Relaxed surfaces of TaSb3Zn8Ga4N16 (P-4)

Miller indices refer to the conventional cell with roughly a = 6.6 Å, c = 9.3 Å. A slab's termination, or an adsorbate's site, needn't be the most stable one. Unless it was free, the lattice is the bulk crystal's, which may come from another functional.

A (001) slab (8 Ga, 32 N, 6 Sb, 2 Ta and 16 Zn atoms), relaxed in r2SCAN with the first 32 atoms held:
64
Lattice="6.5713 0 0 0 6.5713 0 0 0 32.0873" pbc="T T F"
N 4.991 0.078 12.005
N 4.901 3.235 12.039
N 1.671 3.336 12.039
N 1.581 6.493 12.005
Zn 1.635 1.625 13.149
Zn 4.936 4.946 13.149
Ga 4.921 1.644 13.159
Ga 1.65 4.928 13.159
N 3.334 1.615 14.285
N 6.509 1.669 14.285
N 0.062 4.902 14.285
N 3.237 4.956 14.285
Zn 0 0 15.457
Sb 3.286 0 15.459
Sb 0 3.286 15.455
Zn 3.286 3.286 15.457
N 1.669 0.062 16.629
N 1.615 3.237 16.629
N 4.956 3.334 16.629
N 4.902 6.509 16.629
Ga 1.644 1.65 17.755
Zn 4.946 1.635 17.764
Zn 1.625 4.936 17.764
Ga 4.928 4.921 17.755
N 0.078 1.581 18.908
N 3.235 1.671 18.875
N 3.336 4.901 18.875
N 6.493 4.991 18.908
Ta 0 0 20.046
Zn 3.286 0 20.047
Zn 0 3.286 20.045
Sb 3.286 3.286 20.046
N 3.914 0.02 7.725
N 0.64 3.315 7.683
N 5.931 3.256 7.683
N 2.657 6.551 7.725
Ga 1.645 1.685 8.51
Zn 4.944 1.661 8.525
Zn 1.627 4.911 8.525
Ga 4.926 4.887 8.51
N 0.083 1.527 9.691
N 3.239 1.746 9.661
N 3.332 4.826 9.661
N 6.489 5.044 9.691
Zn 3.286 0 10.847
Zn 0 3.286 10.846
Ta 0 0 10.868
Sb 3.286 3.286 10.892
N 4.991 0.078 21.177
N 4.901 3.234 21.211
N 1.67 3.337 21.211
N 1.581 6.493 21.177
Zn 1.635 1.626 22.338
Ga 4.923 1.642 22.344
Ga 1.649 4.929 22.344
Zn 4.936 4.946 22.338
N 3.331 1.559 23.45
N 6.513 1.723 23.453
N 0.058 4.848 23.453
N 3.24 5.012 23.45
Zn 0 0 24.265
Zn 3.286 3.286 24.255
Sb 3.286 0 24.825
Sb 0 3.286 24.824

A (101) slab (8 Ga, 32 N, 6 Sb, 2 Ta and 16 Zn atoms), relaxed in r2SCAN with the first 32 atoms held:
64
Lattice="6.5713 0 0 0 11.2883 0 0 0 23.6625" pbc="T T F"
N 1.671 0.802 10.125
N 6.493 3.643 10.124
N 1.669 6.453 10.115
N 4.901 0.743 10.207
N 3.336 3.617 10.216
N 4.902 6.38 10.216
N 3.334 9.262 10.216
N 6.509 9.293 10.173
Zn 0 1.726 10.848
Sb 3.286 1.725 10.847
Zn 1.625 4.541 10.834
Zn 0 7.369 10.847
Sb 3.286 7.368 10.846
Ga 4.921 10.195 10.849
Ga 4.928 4.54 10.851
Zn 1.635 10.191 10.869
N 3.235 1.737 12.842
N 4.956 4.532 12.798
N 3.237 7.382 12.843
N 4.991 10.221 12.793
N 0.078 1.658 12.896
N 1.615 4.476 12.876
N 0.062 7.35 12.887
N 1.581 10.13 12.92
Ga 1.644 2.636 13.511
Zn 4.946 2.619 13.518
Sb 0 5.458 13.52
Zn 3.286 5.457 13.519
Ga 1.65 8.281 13.522
Zn 4.936 8.299 13.512
Ta 0 11.101 13.519
Zn 3.286 11.1 13.518
N 4.965 2.772 7.568
N 1.623 8.31 7.593
N 4.93 8.343 7.596
N 0.039 11.208 7.637
N 1.609 2.681 7.671
N 0.06 5.487 7.676
N 3.262 11.212 7.719
N 3.26 5.555 7.757
Zn 3.275 9.303 7.808
Zn 4.908 0.855 7.942
Zn 3.281 3.622 7.927
Zn 4.949 6.452 7.993
Ga 1.642 0.821 8.107
Ta 0.002 3.624 8.115
Ga 1.629 6.478 8.063
Sb 0.003 9.3 8.116
N 1.662 2.654 15.536
N 1.672 8.295 15.546
N 6.484 11.095 15.557
N 4.818 2.573 15.718
N 3.299 5.362 15.726
N 6.49 5.459 15.652
N 4.805 8.22 15.717
N 3.293 11.004 15.73
Zn 1.642 0.734 15.849
Ga 4.854 0.72 15.865
Zn 6.513 3.487 15.909
Zn 1.65 6.379 15.914
Zn 6.51 9.115 15.852
Ga 4.857 6.367 15.977
Sb 3.195 3.502 16.623
Sb 3.194 9.149 16.634

A (100) slab (8 Ga, 32 N, 6 Sb, 2 Ta and 16 Zn atoms), relaxed in r2SCAN with the first 24 atoms held:
64
Lattice="6.5713 0 0 0 9.1785 0 0 0 28.0978" pbc="T T F"
Zn 0 0.001 12.406
Sb 3.286 0 12.406
N 4.956 3.418 12.358
Sb 0 4.591 12.406
Zn 3.286 4.589 12.406
N 1.671 8.007 12.356
N 1.615 3.418 12.455
N 4.901 8.007 12.457
N 3.235 1.171 14.021
Ga 1.644 2.291 14.042
N 6.509 5.761 14.023
Ga 4.921 6.887 14.048
N 0.078 1.138 14.111
Zn 4.946 2.282 14.057
N 3.334 5.761 14.077
Zn 1.635 6.897 14.067
N 1.669 3.418 15.63
N 4.991 8.041 15.614
Ta 0 0 15.692
Zn 0 4.589 15.692
Sb 3.286 4.587 15.692
Zn 3.286 9.177 15.692
N 4.902 3.418 15.754
N 1.581 8.041 15.77
N 3.292 1.314 7.544
N 0.074 1.227 7.609
Ga 1.68 2.098 7.772
Zn 4.962 2.066 7.754
Sb 3.331 4.813 8.88
N 1.714 3.524 9.034
Zn 3.286 9.083 8.992
Ta 0.011 9.131 9.115
N 4.885 3.465 9.186
N 4.977 8.123 9.192
N 1.598 8.076 9.273
Zn 0.021 4.381 9.366
N 6.506 1.162 10.715
N 3.246 5.72 10.715
Ga 1.69 6.883 10.743
Zn 4.908 6.897 10.723
N 3.324 1.177 10.79
Zn 1.645 2.286 10.768
Ga 4.917 2.277 10.778
N 0.062 5.764 10.785
N 6.497 1.143 17.269
Zn 1.656 2.272 17.338
N 3.252 5.765 17.312
Ga 1.663 6.869 17.328
Zn 4.925 6.894 17.307
N 3.332 1.123 17.387
Ga 4.892 2.287 17.365
N 0.053 5.774 17.363
Zn 6.559 8.968 18.71
N 1.655 3.442 18.911
N 4.925 3.414 18.894
N 1.693 8.051 18.938
Sb 6.566 4.488 18.977
Zn 3.287 4.497 19.134
N 4.864 8.126 19.073
Sb 3.244 0.228 19.218
Ga 4.896 6.683 20.31
Zn 1.612 6.649 20.358
N 6.5 5.795 20.51
N 3.286 5.908 20.564

A (201) slab (16 Ga, 64 N, 12 Sb, 4 Ta and 32 Zn atoms), relaxed in r2SCAN with the first 48 atoms held:
128
Lattice="6.5713 0 0 0 19.4977 0 0 0 27.6839" pbc="T T F"
Ta 0 6.427 11.722
Zn 3.286 6.426 11.721
Zn 0 16.177 11.722
Sb 3.286 16.176 11.722
N 0.062 2.647 12.141
N 3.237 2.665 12.091
N 3.334 12.395 12.142
N 6.509 12.413 12.092
Ga 1.65 3.716 12.497
Zn 4.936 3.731 12.483
Zn 1.635 13.468 12.516
Ga 4.921 13.465 12.495
N 1.669 9.665 12.815
N 4.956 19.41 12.828
N 4.902 9.624 12.932
N 1.615 19.377 12.919
Sb 0 1.001 13.269
Zn 3.286 0.999 13.268
Zn 0 10.748 13.268
Sb 3.286 10.746 13.268
N 6.493 6.965 13.593
N 3.235 16.734 13.637
N 3.336 6.966 13.689
N 0.078 16.672 13.71
Zn 1.625 8.024 14.03
Ga 4.928 8.028 14.047
Ga 1.644 17.781 14.034
Zn 4.946 17.768 14.045
N 1.671 4.234 14.373
N 4.991 14.023 14.358
N 4.901 4.2 14.468
N 1.581 13.971 14.505
Zn 0 5.321 14.815
Sb 3.286 5.319 14.815
Ta 0 15.068 14.815
Zn 3.286 15.067 14.815
N 3.334 1.539 15.236
N 6.509 1.557 15.185
N 0.062 11.288 15.234
N 3.237 11.306 15.184
Zn 1.635 2.612 15.609
Ga 4.921 2.609 15.589
Ga 1.65 12.357 15.59
Zn 4.936 12.372 15.576
N 4.956 8.553 15.921
N 1.669 18.307 15.909
N 1.615 8.521 16.012
N 4.902 18.265 16.025
N 0.063 18.955 7.629
N 3.29 19.064 7.623
Zn 4.965 0.233 8.024
Ga 1.665 0.227 8.058
N 1.642 6.517 8.085
N 4.91 6.443 8.285
N 1.601 16.239 8.429
N 4.96 16.292 8.36
Zn 3.281 17.242 8.487
Ta 0 17.247 8.608
Sb 3.259 7.36 8.698
Zn 1.7 4.667 8.842
Zn 0.015 7.244 8.775
N 3.392 3.757 9.002
N 0.037 13.573 9.141
N 0.009 3.892 9.185
N 3.254 13.645 9.349
Zn 4.931 14.567 9.309
Ga 4.941 4.799 9.354
Ga 1.621 14.584 9.366
N 1.652 1.094 9.758
N 4.928 1.024 9.871
N 1.637 10.775 9.858
N 4.931 10.811 9.88
Sb 3.294 2.17 10.141
Zn 6.569 2.209 10.132
Sb 0.014 11.865 10.122
Zn 3.291 11.856 10.063
N 3.24 8.143 10.538
N 6.509 17.823 10.535
N 0.086 8.05 10.62
N 3.331 17.839 10.611
Ga 1.632 9.197 10.893
Zn 4.971 9.154 10.899
Zn 1.618 18.868 10.944
Ga 4.947 18.867 10.952
N 4.971 5.391 11.293
N 1.665 15.099 11.332
N 4.91 15.064 11.403
N 1.586 5.371 11.524
Sb 0.005 9.618 16.288
Zn 3.279 9.605 16.35
Sb 3.292 19.364 16.323
Zn 6.564 19.346 16.414
N 3.233 5.864 16.747
N 6.485 15.593 16.687
N 0.071 5.841 16.805
N 3.333 15.559 16.811
Ga 1.667 6.918 17.146
Zn 4.903 6.909 17.154
Zn 1.605 16.64 17.171
Ga 4.922 16.65 17.19
N 4.953 3.173 17.461
N 1.68 12.906 17.492
N 1.59 3.109 17.626
N 4.841 12.887 17.643
Zn 6.536 13.851 17.589
Ta 6.552 4.211 17.901
Zn 3.271 4.175 18.058
Sb 3.221 14.113 18.24
N 3.226 0.432 18.292
N 6.493 10.183 18.277
Ga 4.856 11.171 18.333
Ga 1.592 1.388 18.376
Zn 4.93 1.431 18.401
N 3.306 10.14 18.434
Zn 1.659 11.176 18.351
N 0.008 0.435 18.461
N 1.669 7.501 19.031
N 4.967 17.245 18.985
N 1.504 17.259 19.028
Zn 6.512 8.342 19.149
N 4.813 7.469 19.203
Zn 3.231 17.933 19.2
N 6.466 4.857 19.689
Sb 3.207 8.584 19.832
Sb 6.518 18.214 19.795
Zn 1.656 5.647 19.931
Ga 4.793 5.668 19.91
N 3.27 4.708 19.981
